Relaxed structures from a DFT study of these cases:
- Al on Zr's site in Zr3Al (Pm-3m)
- Zr on Al's site in Zr3Al (Pm-3m)
- Al vacancy in Zr3Al (Pm-3m)
- interstitial Zr in Zr3Al (Pm-3m)
- Zr vacancy in Zr3Al (Pm-3m)
- interstitial Al in Zr3Al (Pm-3m)

They can include metastable forms and reference structures, such as a clean host or a free molecule. Learned potentials proposed many of the starting structures, and made any amorphous part.

A periodic cell (Al54Zr163), relaxed in r2SCAN:
217
Lattice="13.1357 0 13.1357 0 13.1357 13.1357 -13.1357 0 13.1357" pbc="T T T"
Al 0 0 0.041
Zr 0 0 4.533
Zr -2.462 0 6.469
Zr 2.462 0 6.469
Zr 0 2.462 6.469
Al 0 0 7.577
Al -4.409 0 8.764
Al 4.409 0 8.764
Zr -2.05 2.05 8.786
Zr 2.05 2.05 8.786
Al -4.371 4.371 8.758
Al 0 4.409 8.764
Al 4.371 4.371 8.758
Al 0 0 9.992
Zr -8.762 2.185 10.948
Zr -4.414 2.22 10.934
Zr 4.414 2.22 10.934
Zr 8.762 2.185 10.948
Zr -2.22 4.414 10.934
Zr 2.22 4.414 10.934
Zr -2.185 8.762 10.948
Zr 2.185 8.762 10.948
Zr -10.954 0 10.956
Zr -6.566 0 10.955
Zr 6.566 0 10.955
Zr 10.954 0 10.956
Zr 0 6.566 10.955
Zr 0 10.954 10.956
Zr -2.474 0 11.07
Zr 2.474 0 11.07
Zr 0 2.474 11.07
Al 0 0 13.006
Al -8.756 0 13.136
Al 8.756 0 13.136
Zr -10.94 2.196 13.138
Zr -6.585 2.204 13.14
Zr -2.223 2.223 13.143
Zr 2.223 2.223 13.143
Zr 6.585 2.204 13.14
Zr 10.94 2.196 13.138
Al -4.389 4.389 13.136
Al 4.389 4.389 13.136
Zr -2.204 6.585 13.14
Zr 2.204 6.585 13.14
Al 0 8.756 13.136
Zr -2.196 10.94 13.138
Zr 2.196 10.94 13.138
Al -4.442 0 13.187
Al 4.442 0 13.187
Al 0 4.442 13.187
Zr -10.916 0 15.325
Zr -6.566 0 15.323
Zr -2.181 0 15.29
Zr 2.181 0 15.29
Zr 6.566 0 15.323
Zr 10.916 0 15.325
Zr -8.733 2.207 15.309
Zr -4.385 2.204 15.337
Zr 0 2.181 15.29
Zr 4.385 2.204 15.337
Zr 8.733 2.207 15.309
Zr -6.561 4.393 15.324
Zr -2.204 4.385 15.337
Zr 2.204 4.385 15.337
Zr 6.561 4.393 15.324
Zr -8.743 6.575 15.324
Zr -4.393 6.561 15.324
Zr 0 6.566 15.323
Zr 4.393 6.561 15.324
Zr 8.743 6.575 15.324
Zr -6.575 8.743 15.324
Zr -2.207 8.733 15.309
Zr 2.207 8.733 15.309
Zr 6.575 8.743 15.324
Zr 0 10.916 15.325
Al -8.705 0 17.467
Al -4.372 0 17.506
Al 0 0 17.484
Al 4.372 0 17.506
Al 8.705 0 17.467
Zr -6.547 2.201 17.511
Zr -2.186 2.186 17.501
Zr 2.186 2.186 17.501
Zr 6.547 2.201 17.511
Zr -10.878 2.257 17.489
Zr 10.878 2.257 17.489
Al -8.736 4.4 17.513
Al -4.381 4.381 17.521
Al 0 4.372 17.506
Al 4.381 4.381 17.521
Al 8.736 4.4 17.513
Zr -2.201 6.547 17.511
Zr 2.201 6.547 17.511
Zr -6.568 6.568 17.526
Zr 6.568 6.568 17.526
Al -4.4 8.736 17.513
Al 0 8.705 17.467
Al 4.4 8.736 17.513
Al -8.755 8.755 17.521
Al 8.755 8.755 17.521
Zr -2.257 10.878 17.489
Zr 2.257 10.878 17.489
Zr 0 10.674 19.605
Zr -6.566 0 19.695
Zr -2.181 0 19.696
Zr 2.181 0 19.696
Zr 6.566 0 19.695
Zr -8.721 2.223 19.721
Zr -4.37 2.183 19.699
Zr 0 2.181 19.696
Zr 4.37 2.183 19.699
Zr 8.721 2.223 19.721
Zr -10.913 4.414 19.721
Zr -6.564 4.383 19.715
Zr -2.183 4.37 19.699
Zr 2.183 4.37 19.699
Zr 6.564 4.383 19.715
Zr 10.913 4.414 19.721
Zr -8.753 6.572 19.715
Zr -4.383 6.564 19.715
Zr 0 6.566 19.695
Zr 4.383 6.564 19.715
Zr 8.753 6.572 19.715
Zr -2.223 8.721 19.721
Zr 2.223 8.721 19.721
Zr -6.572 8.753 19.715
Zr 6.572 8.753 19.715
Zr -4.414 10.913 19.721
Zr 4.414 10.913 19.721
Al -4.372 0 21.893
Al 0 0 21.896
Al 4.372 0 21.893
Zr -6.52 2.189 21.892
Zr -2.185 2.185 21.894
Zr 2.185 2.185 21.894
Zr 6.52 2.189 21.892
Al -4.372 4.372 21.893
Al 0 4.372 21.893
Al 4.372 4.372 21.893
Zr -2.189 6.52 21.892
Zr 2.189 6.52 21.892
Zr -10.947 6.616 21.892
Zr -6.568 6.568 21.897
Zr 6.568 6.568 21.897
Zr 10.947 6.616 21.892
Al 0 8.726 21.9
Al -8.763 8.763 21.893
Al -4.371 8.764 21.894
Al 4.371 8.764 21.894
Al 8.763 8.763 21.893
Zr -6.616 10.947 21.892
Zr 6.616 10.947 21.892
Zr -2.05 11.086 21.921
Zr 2.05 11.086 21.921
Zr 0 2.182 24.091
Zr -6.567 4.381 24.071
Zr -2.185 4.374 24.084
Zr 2.185 4.374 24.084
Zr 6.567 4.381 24.071
Zr -8.755 6.569 24.071
Zr -4.381 6.567 24.071
Zr 0 6.57 24.091
Zr 4.381 6.567 24.071
Zr 8.755 6.569 24.071
Zr -2.22 8.722 24.07
Zr 2.22 8.722 24.07
Zr -6.569 8.755 24.071
Zr 6.569 8.755 24.071
Zr -4.414 10.915 24.07
Zr 4.414 10.915 24.07
Zr -8.762 10.951 24.084
Zr 8.762 10.951 24.084
Zr 0 10.661 24.206
Al -4.385 4.385 26.264
Al 0 4.38 26.272
Al 4.385 4.385 26.264
Zr -6.568 6.568 26.258
Zr -2.204 6.551 26.276
Zr 2.204 6.551 26.276
Zr 6.568 6.568 26.258
Al -4.389 8.746 26.272
Al 0 8.694 26.323
Al 4.389 8.746 26.272
Al -8.751 8.751 26.264
Al 8.751 8.751 26.264
Zr -6.585 10.932 26.276
Zr -2.223 10.913 26.279
Zr 2.223 10.913 26.279
Zr 6.585 10.932 26.276
Zr -2.207 4.403 28.444
Zr 2.207 4.403 28.444
Zr -8.733 10.929 28.444
Zr 8.733 10.929 28.444
Zr 0 10.955 28.425
Zr 0 2.22 28.461
Zr 0 6.569 28.459
Zr -2.204 8.75 28.473
Zr 2.204 8.75 28.473
Zr -4.385 10.931 28.473
Zr 4.385 10.931 28.473
Al 0 4.431 30.603
Zr -2.201 6.589 30.647
Zr 2.201 6.589 30.647
Al 0 8.764 30.642
Zr -6.547 10.935 30.647
Zr 6.547 10.935 30.647
Zr -2.186 10.95 30.637
Zr 2.186 10.95 30.637
Zr 0 6.57 32.83
Zr -2.183 8.766 32.834
Zr 2.183 8.766 32.834
Zr -4.37 10.953 32.834
Zr 0 10.954 32.832
Zr 4.37 10.953 32.834
Al 0 8.764 35.029
Zr -2.185 10.951 35.03
Zr 2.185 10.951 35.03

A periodic cell (Al55Zr162), relaxed in r2SCAN:
217
Lattice="13.1357 0 13.1357 0 13.1357 13.1357 -13.1357 0 13.1357" pbc="T T T"
Al 0 0 0.683
Zr -2.288 0 2.296
Zr 2.288 0 2.296
Zr 0 2.288 2.296
Al -4.402 0 4.402
Al 0 0 4.382
Al 4.402 0 4.402
Zr -2.202 2.202 4.414
Zr 2.202 2.202 4.414
Al 0 4.402 4.402
Zr -6.553 0 6.561
Zr -2.188 0 6.571
Zr 2.188 0 6.571
Zr 6.553 0 6.561
Zr -4.382 2.194 6.577
Zr 0 2.188 6.571
Zr 4.382 2.194 6.577
Zr -2.194 4.382 6.577
Zr 2.194 4.382 6.577
Zr 0 6.553 6.561
Al -8.679 0 8.685
Al 8.679 0 8.685
Zr -6.534 2.202 8.74
Zr 6.534 2.202 8.74
Zr -2.202 6.534 8.74
Zr 2.202 6.534 8.74
Al 0 8.679 8.685
Al -4.374 0 8.758
Al 0 0 8.757
Al 4.374 0 8.758
Zr -2.192 2.192 8.761
Zr 2.192 2.192 8.761
Al -4.38 4.38 8.761
Al 0 4.374 8.758
Al 4.38 4.38 8.761
Zr -10.578 0 10.825
Zr 10.578 0 10.825
Zr 0 10.578 10.825
Zr -6.566 0 10.938
Zr -2.184 0 10.949
Zr 2.184 0 10.949
Zr 6.566 0 10.938
Zr -4.376 2.187 10.949
Zr 0 2.184 10.949
Zr 4.376 2.187 10.949
Zr -2.187 4.376 10.949
Zr 2.187 4.376 10.949
Zr 0 6.566 10.938
Zr -8.696 2.233 10.954
Zr 8.696 2.233 10.954
Zr -6.563 4.382 10.958
Zr 6.563 4.382 10.958
Zr -4.382 6.563 10.958
Zr 4.382 6.563 10.958
Zr -2.233 8.696 10.954
Zr 2.233 8.696 10.954
Al -4.376 0 13.142
Al 0 0 13.141
Al 4.376 0 13.142
Zr -2.187 2.187 13.14
Zr 2.187 2.187 13.14
Al -8.767 4.368 13.142
Al -4.375 4.375 13.144
Al 0 4.376 13.142
Al 4.375 4.375 13.144
Al 8.767 4.368 13.142
Zr -6.568 6.568 13.136
Zr 6.568 6.568 13.136
Al -4.368 8.767 13.142
Al 4.368 8.767 13.142
Al -8.737 0 13.152
Al 8.737 0 13.152
Zr -6.532 2.189 13.154
Zr 6.532 2.189 13.154
Zr -2.189 6.532 13.154
Zr 2.189 6.532 13.154
Al 0 8.737 13.152
Zr -6.575 0 15.335
Zr -2.184 0 15.335
Zr 2.184 0 15.335
Zr 6.575 0 15.335
Zr -8.766 2.2 15.314
Zr -4.373 2.181 15.334
Zr 0 2.184 15.335
Zr 4.373 2.181 15.334
Zr 8.766 2.2 15.314
Zr -10.935 4.37 15.314
Zr -6.573 4.379 15.32
Zr -2.181 4.373 15.334
Zr 2.181 4.373 15.334
Zr 6.573 4.379 15.32
Zr 10.935 4.37 15.314
Zr -8.757 6.563 15.32
Zr -4.379 6.573 15.32
Zr 0 6.575 15.335
Zr 4.379 6.573 15.32
Zr 8.757 6.563 15.32
Zr -6.563 8.757 15.32
Zr -2.2 8.766 15.314
Zr 2.2 8.766 15.314
Zr 6.563 8.757 15.32
Zr -4.37 10.935 15.314
Zr 4.37 10.935 15.314
Zr 0 10.848 15.432
Al -4.377 0 17.521
Al 0 0 17.544
Al 4.377 0 17.521
Zr -6.568 2.197 17.51
Zr -2.187 2.187 17.527
Zr 2.187 2.187 17.527
Zr 6.568 2.197 17.51
Al -8.753 4.382 17.511
Al -4.384 4.384 17.506
Al 0 4.377 17.521
Al 4.384 4.384 17.506
Al 8.753 4.382 17.511
Zr -10.939 6.567 17.51
Zr -6.568 6.568 17.502
Zr -2.197 6.568 17.51
Zr 2.197 6.568 17.51
Zr 6.568 6.568 17.502
Zr 10.939 6.567 17.51
Al 0 8.733 17.537
Al -8.752 8.752 17.506
Al -4.382 8.753 17.511
Al 4.382 8.753 17.511
Al 8.752 8.752 17.506
Zr -6.567 10.939 17.51
Zr -2.202 10.933 17.549
Zr 2.202 10.933 17.549
Zr 6.567 10.939 17.51
Zr -2.189 0 19.732
Zr 2.189 0 19.732
Zr -4.39 2.21 19.686
Zr 0 2.189 19.732
Zr 4.39 2.21 19.686
Zr -6.571 4.389 19.696
Zr -2.21 4.39 19.686
Zr 2.21 4.39 19.686
Zr 6.571 4.389 19.696
Zr -8.747 6.565 19.696
Zr -4.389 6.571 19.696
Zr 0 6.583 19.696
Zr 4.389 6.571 19.696
Zr 8.747 6.565 19.696
Zr -10.926 8.746 19.686
Zr -6.565 8.747 19.696
Zr 6.565 8.747 19.696
Zr 10.926 8.746 19.686
Zr -2.194 8.754 19.713
Zr 2.194 8.754 19.713
Zr -8.746 10.926 19.686
Zr -4.382 10.942 19.713
Zr 0 10.948 19.707
Zr 4.382 10.942 19.713
Zr 8.746 10.926 19.686
Al 0 4.457 21.821
Al 0 0 21.929
Zr -2.229 2.229 21.899
Zr 2.229 2.229 21.899
Al -4.392 4.392 21.883
Al 4.392 4.392 21.883
Zr -6.568 6.568 21.9
Zr -2.202 6.601 21.876
Zr 2.202 6.601 21.876
Zr 6.568 6.568 21.9
Al -8.743 8.743 21.883
Al 8.743 8.743 21.883
Al -4.38 8.755 21.896
Al 0 8.762 21.894
Al 4.38 8.755 21.896
Zr -10.907 10.907 21.899
Zr -6.534 10.934 21.876
Zr -2.192 10.944 21.897
Zr 2.192 10.944 21.897
Zr 6.534 10.934 21.876
Zr 10.907 10.907 21.899
Zr 0 2.558 23.961
Zr -2.233 4.439 24.09
Zr 2.233 4.439 24.09
Zr -4.382 6.573 24.093
Zr 0 6.569 24.074
Zr 4.382 6.573 24.093
Zr -6.563 8.754 24.093
Zr -2.187 8.759 24.085
Zr 2.187 8.759 24.085
Zr 6.563 8.754 24.093
Zr -8.696 10.903 24.09
Zr -4.376 10.949 24.085
Zr 4.376 10.949 24.085
Zr 8.696 10.903 24.09
Zr 0 10.951 24.085
Al 0 0 24.552
Zr -2.081 2.081 26.197
Zr 2.081 2.081 26.197
Zr -11.055 11.055 26.197
Zr 11.055 11.055 26.197
Al 0 4.398 26.288
Zr -2.189 6.604 26.29
Zr 2.189 6.604 26.29
Al -4.375 8.761 26.279
Al 0 8.76 26.277
Al 4.375 8.761 26.279
Zr -6.532 10.947 26.29
Zr -2.187 10.949 26.276
Zr 2.187 10.949 26.276
Zr 6.532 10.947 26.29
Zr 0 6.561 28.47
Zr -2.181 8.763 28.47
Zr 2.181 8.763 28.47
Zr -4.373 10.955 28.47
Zr 0 10.952 28.471
Zr 4.373 10.955 28.47
Al 0 8.758 30.657
Zr -2.187 10.949 30.663
Zr 2.187 10.949 30.663
Zr 0 10.947 32.868

A periodic cell (Al55Zr162), relaxed in r2SCAN:
217
Lattice="13.1357 0 13.1357 0 13.1357 13.1357 -13.1357 0 13.1357" pbc="T T T"
Al 0 0 0.036
Al 0 0 2.658
Zr -2.081 2.081 4.303
Zr 2.081 2.081 4.303
Al 0 0 5.06
Zr -6.561 0 6.576
Zr 6.561 0 6.576
Zr 0 6.561 6.576
Zr -2.288 0 6.673
Zr 2.288 0 6.673
Zr 0 2.288 6.673
Al -8.758 0 8.763
Al -4.402 0 8.779
Al 0 0 8.759
Al 4.402 0 8.779
Al 8.758 0 8.763
Zr -2.202 2.202 8.791
Zr 2.202 2.202 8.791
Al 0 4.402 8.779
Al 0 8.758 8.763
Zr -6.553 0 10.938
Zr -2.188 0 10.948
Zr 2.188 0 10.948
Zr 6.553 0 10.938
Zr 0 2.188 10.948
Zr 0 6.553 10.938
Zr -10.947 0 10.974
Zr 10.947 0 10.974
Zr -4.382 2.194 10.955
Zr 4.382 2.194 10.955
Zr -2.194 4.382 10.955
Zr 2.194 4.382 10.955
Zr 0 10.947 10.974
Al -8.679 0 13.062
Al -4.374 0 13.135
Al 0 0 13.135
Al 4.374 0 13.135
Al 8.679 0 13.062
Zr -10.907 2.229 13.14
Zr -6.534 2.202 13.117
Zr -2.192 2.192 13.138
Zr 2.192 2.192 13.138
Zr 6.534 2.202 13.117
Zr 10.907 2.229 13.14
Al -4.38 4.38 13.138
Al 0 4.374 13.135
Al 4.38 4.38 13.138
Zr -2.202 6.534 13.117
Zr 2.202 6.534 13.117
Zr -6.568 6.568 13.141
Zr 6.568 6.568 13.141
Al 0 8.679 13.062
Zr -2.229 10.907 13.14
Zr 2.229 10.907 13.14
Zr -10.578 0 15.202
Zr 10.578 0 15.202
Zr 0 10.578 15.202
Zr -6.566 0 15.315
Zr -2.184 0 15.326
Zr 2.184 0 15.326
Zr 6.566 0 15.315
Zr -8.696 2.233 15.332
Zr -4.376 2.187 15.326
Zr 0 2.184 15.326
Zr 4.376 2.187 15.326
Zr 8.696 2.233 15.332
Zr -6.563 4.382 15.335
Zr -2.187 4.376 15.326
Zr 2.187 4.376 15.326
Zr 6.563 4.382 15.335
Zr -8.754 6.573 15.335
Zr -4.382 6.563 15.335
Zr 0 6.566 15.315
Zr 4.382 6.563 15.335
Zr 8.754 6.573 15.335
Zr -2.233 8.696 15.332
Zr 2.233 8.696 15.332
Zr -6.573 8.754 15.335
Zr 6.573 8.754 15.335
Zr -2.081 11.055 17.439
Zr 2.081 11.055 17.439
Al -8.737 0 17.529
Al -4.376 0 17.519
Al 0 0 17.518
Al 4.376 0 17.519
Al 8.737 0 17.529
Zr -6.532 2.189 17.531
Zr -2.187 2.187 17.517
Zr 2.187 2.187 17.517
Zr 6.532 2.189 17.531
Al -8.767 4.368 17.519
Al -4.375 4.375 17.521
Al 0 4.376 17.519
Al 4.375 4.375 17.521
Al 8.767 4.368 17.519
Zr -2.189 6.532 17.531
Zr 2.189 6.532 17.531
Zr -6.568 6.568 17.513
Zr 6.568 6.568 17.513
Al 0 8.737 17.529
Al -8.761 8.761 17.521
Al -4.368 8.767 17.519
Al 4.368 8.767 17.519
Al 8.761 8.761 17.521
Zr -2.184 0 19.712
Zr 2.184 0 19.712
Zr -8.766 2.2 19.691
Zr -4.373 2.181 19.711
Zr 0 2.184 19.712
Zr 4.373 2.181 19.711
Zr 8.766 2.2 19.691
Zr -10.935 4.37 19.691
Zr -6.573 4.379 19.697
Zr -2.181 4.373 19.711
Zr 2.181 4.373 19.711
Zr 6.573 4.379 19.697
Zr 10.935 4.37 19.691
Zr -8.757 6.563 19.697
Zr -4.379 6.573 19.697
Zr 0 6.575 19.712
Zr 4.379 6.573 19.697
Zr 8.757 6.563 19.697
Zr -6.563 8.757 19.697
Zr -2.2 8.766 19.691
Zr 2.2 8.766 19.691
Zr 6.563 8.757 19.697
Zr -4.37 10.935 19.691
Zr 4.37 10.935 19.691
Zr 0 10.848 19.809
Al 0 0 21.922
Zr -6.568 2.197 21.887
Zr -2.187 2.187 21.904
Zr 2.187 2.187 21.904
Zr 6.568 2.197 21.887
Al -8.753 4.382 21.888
Al -4.384 4.384 21.883
Al 0 4.377 21.898
Al 4.384 4.384 21.883
Al 8.753 4.382 21.888
Zr -10.939 6.567 21.887
Zr -6.568 6.568 21.879
Zr -2.197 6.568 21.887
Zr 2.197 6.568 21.887
Zr 6.568 6.568 21.879
Zr 10.939 6.567 21.887
Al 0 8.733 21.915
Al -8.752 8.752 21.883
Al -4.382 8.753 21.888
Al 4.382 8.753 21.888
Al 8.752 8.752 21.883
Zr -10.949 10.949 21.904
Zr -6.567 10.939 21.887
Zr -2.202 10.933 21.927
Zr 2.202 10.933 21.927
Zr 6.567 10.939 21.887
Zr 10.949 10.949 21.904
Zr -4.39 2.21 24.063
Zr 0 2.189 24.109
Zr 4.39 2.21 24.063
Zr -6.571 4.389 24.073
Zr -2.21 4.39 24.063
Zr 2.21 4.39 24.063
Zr 6.571 4.389 24.073
Zr -8.747 6.565 24.073
Zr -4.389 6.571 24.073
Zr 0 6.583 24.074
Zr 4.389 6.571 24.073
Zr 8.747 6.565 24.073
Zr -10.926 8.746 24.063
Zr -6.565 8.747 24.073
Zr 6.565 8.747 24.073
Zr 10.926 8.746 24.063
Zr -2.194 8.754 24.09
Zr 2.194 8.754 24.09
Zr -8.746 10.926 24.063
Zr -4.382 10.942 24.09
Zr 0 10.948 24.084
Zr 4.382 10.942 24.09
Zr 8.746 10.926 24.063
Al 0 4.457 26.198
Al -4.392 4.392 26.26
Al 4.392 4.392 26.26
Zr -2.202 6.601 26.253
Zr 2.202 6.601 26.253
Al -8.743 8.743 26.26
Al 8.743 8.743 26.26
Al -4.38 8.755 26.274
Al 0 8.762 26.271
Al 4.38 8.755 26.274
Zr -6.534 10.934 26.253
Zr -2.192 10.944 26.274
Zr 2.192 10.944 26.274
Zr 6.534 10.934 26.253
Zr 0 2.558 28.338
Zr -2.233 4.439 28.467
Zr 2.233 4.439 28.467
Zr 0 6.569 28.451
Zr -2.187 8.759 28.462
Zr 2.187 8.759 28.462
Zr -8.696 10.903 28.467
Zr -4.376 10.949 28.462
Zr 4.376 10.949 28.462
Zr 8.696 10.903 28.467
Zr 0 10.951 28.462
Al 0 4.398 30.665
Zr -2.189 6.604 30.667
Zr 2.189 6.604 30.667
Al 0 8.76 30.654
Zr -6.532 10.947 30.667
Zr -2.187 10.949 30.653
Zr 2.187 10.949 30.653
Zr 6.532 10.947 30.667
Zr -2.181 8.763 32.847
Zr 2.181 8.763 32.847
Zr -4.373 10.955 32.847
Zr 0 10.952 32.848
Zr 4.373 10.955 32.847

A periodic cell (Al54Zr161), relaxed in r2SCAN:
215
Lattice="13.1357 0 13.1357 0 13.1357 13.1357 -13.1357 0 13.1357" pbc="T T T"
Zr -2.102 0.036 2.189
Zr 2.102 0.036 2.189
Zr -2.102 2.189 4.343
Zr 2.102 2.189 4.343
Al -4.327 0.012 4.366
Al 4.327 0.012 4.366
Al 0 4.42 4.42
Zr -6.555 0.006 6.563
Zr -2.174 0.003 6.57
Zr 2.174 0.003 6.57
Zr 6.555 0.006 6.563
Zr -4.34 2.189 6.556
Zr 0 2.189 6.618
Zr 4.34 2.189 6.556
Zr -2.174 4.376 6.57
Zr 2.174 4.376 6.57
Zr 0 6.596 6.596
Al -4.378 0.003 8.756
Al 4.378 0.003 8.756
Zr -6.568 2.189 8.757
Zr -2.189 2.189 8.776
Zr 2.189 2.189 8.776
Zr 6.568 2.189 8.757
Al -4.378 4.376 8.756
Al 0 4.385 8.769
Al 4.378 4.376 8.756
Zr -2.197 6.567 8.762
Zr 2.197 6.567 8.762
Al 0 8.757 8.757
Zr 0 6.568 10.946
Zr -2.197 8.753 10.947
Zr 2.197 8.753 10.947
Zr 0 10.919 10.919
Zr -6.58 0.006 10.951
Zr -2.193 -0.001 10.954
Zr 2.193 -0.001 10.954
Zr 6.58 0.006 10.951
Zr -4.387 2.189 10.951
Zr 0 2.189 10.958
Zr 4.387 2.189 10.951
Zr -6.58 4.372 10.951
Zr -2.193 4.379 10.954
Zr 2.193 4.379 10.954
Zr 6.58 4.372 10.951
Zr -4.388 6.563 10.951
Zr 4.388 6.563 10.951
Al -8.808 0.012 13.148
Al -4.393 0.003 13.139
Al 0 0.003 13.138
Al 4.393 0.003 13.139
Al 8.808 0.012 13.148
Zr -6.593 2.189 13.137
Zr -2.196 2.189 13.139
Zr 2.196 2.189 13.139
Zr 6.593 2.189 13.137
Al -4.393 4.375 13.139
Al 0 4.376 13.138
Al 4.393 4.375 13.139
Zr -6.58 6.563 13.142
Zr -2.193 6.56 13.135
Zr 2.193 6.56 13.135
Zr 6.58 6.563 13.142
Al 0 8.745 13.129
Al -4.378 8.758 13.139
Al 4.378 8.758 13.139
Zr -2.174 10.944 13.139
Zr 2.174 10.944 13.139
Al 0 13.094 13.094
Zr -6.593 0.002 15.325
Zr -2.196 0.004 15.325
Zr 2.196 0.004 15.325
Zr 6.593 0.002 15.325
Zr -8.797 2.189 15.325
Zr -4.397 2.189 15.325
Zr 0 2.189 15.325
Zr 4.397 2.189 15.325
Zr 8.797 2.189 15.325
Zr -6.593 4.377 15.325
Zr -2.196 4.375 15.325
Zr 2.196 4.375 15.325
Zr 6.593 4.377 15.325
Zr -4.387 6.563 15.325
Zr 0 6.556 15.325
Zr 4.387 6.563 15.325
Zr -2.189 8.739 15.325
Zr 2.189 8.739 15.325
Zr -6.568 8.757 15.325
Zr 6.568 8.757 15.325
Zr 0 10.897 15.325
Zr -4.34 10.958 15.325
Zr 4.34 10.958 15.325
Al -4.393 0.003 17.511
Al 0 0.003 17.512
Al 4.393 0.003 17.511
Zr -6.593 2.189 17.513
Zr -2.196 2.189 17.511
Zr 2.196 2.189 17.511
Zr 6.593 2.189 17.513
Al -8.808 4.366 17.502
Al -4.393 4.375 17.511
Al 0 4.376 17.512
Al 4.393 4.375 17.511
Al 8.808 4.366 17.502
Zr -6.58 6.563 17.508
Zr -2.193 6.56 17.515
Zr 2.193 6.56 17.515
Zr 6.58 6.563 17.508
Al 0 8.745 17.521
Al -4.378 8.758 17.511
Al 4.378 8.758 17.511
Zr -2.174 10.944 17.512
Zr 2.174 10.944 17.512
Zr -6.555 10.951 17.508
Zr 6.555 10.951 17.508
Al 0 13.094 17.556
Zr -2.193 -0.001 19.696
Zr 2.193 -0.001 19.696
Zr -4.387 2.189 19.699
Zr 0 2.189 19.692
Zr 4.387 2.189 19.699
Zr -6.58 4.372 19.699
Zr -2.193 4.379 19.696
Zr 2.193 4.379 19.696
Zr 6.58 4.372 19.699
Zr -8.761 6.563 19.698
Zr -4.388 6.563 19.699
Zr 0 6.568 19.704
Zr 4.388 6.563 19.699
Zr 8.761 6.563 19.698
Zr -10.939 8.762 19.703
Zr -6.568 8.757 19.698
Zr -2.197 8.753 19.703
Zr 2.197 8.753 19.703
Zr 6.568 8.757 19.698
Zr 10.939 8.762 19.703
Zr 0 10.919 19.732
Zr -8.748 10.951 19.699
Zr -4.375 10.952 19.698
Zr 4.375 10.952 19.698
Zr 8.748 10.951 19.699
Al -4.378 0.003 21.894
Al 4.378 0.003 21.894
Zr -2.189 2.189 21.874
Zr 2.189 2.189 21.874
Al -4.378 4.376 21.894
Al 0 4.385 21.881
Al 4.378 4.376 21.894
Zr -6.568 6.562 21.893
Zr -2.197 6.567 21.888
Zr 2.197 6.567 21.888
Zr 6.568 6.562 21.893
Al -8.752 8.757 21.893
Al -4.384 8.757 21.893
Al 0 8.757 21.893
Al 4.384 8.757 21.893
Al 8.752 8.757 21.893
Zr -10.939 10.947 21.888
Zr -2.197 10.947 21.897
Zr 2.197 10.947 21.897
Zr 10.939 10.947 21.888
Zr -6.568 10.952 21.893
Zr 6.568 10.952 21.893
Al 0 13.129 21.905
Zr 0 2.189 24.032
Zr -2.174 0.003 24.08
Zr 2.174 0.003 24.08
Zr -4.34 2.189 24.094
Zr 4.34 2.189 24.094
Zr -2.174 4.376 24.08
Zr 2.174 4.376 24.08
Zr -4.375 6.563 24.087
Zr 0 6.596 24.054
Zr 4.375 6.563 24.087
Zr -6.568 8.757 24.088
Zr -2.197 8.762 24.083
Zr 2.197 8.762 24.083
Zr 6.568 8.757 24.088
Zr 0 10.946 24.082
Zr -8.761 10.952 24.087
Zr -4.388 10.951 24.087
Zr 4.388 10.951 24.087
Zr 8.761 10.952 24.087
Al 0 4.42 26.23
Zr -2.102 2.189 26.307
Zr 2.102 2.189 26.307
Al -4.327 4.366 26.284
Al 4.327 4.366 26.284
Zr -2.174 6.57 26.274
Zr 2.174 6.57 26.274
Al -4.378 8.756 26.274
Al 0 8.769 26.265
Al 4.378 8.756 26.274
Zr -6.58 10.951 26.278
Zr -2.193 10.954 26.271
Zr 2.193 10.954 26.271
Zr 6.58 10.951 26.278
Zr -2.102 4.343 28.461
Zr 2.102 4.343 28.461
Zr -4.34 6.556 28.461
Zr 0 6.618 28.461
Zr 4.34 6.556 28.461
Zr -2.189 8.776 28.461
Zr 2.189 8.776 28.461
Zr -4.387 10.951 28.461
Zr 0 10.958 28.461
Zr 4.387 10.951 28.461
Zr -2.174 6.57 30.647
Zr 2.174 6.57 30.647
Al -4.378 8.756 30.647
Al 4.378 8.756 30.647
Al 0 8.769 30.657
Zr -2.193 10.954 30.651
Zr 2.193 10.954 30.651
Zr 0 10.946 32.84
Al 0 13.129 35.017
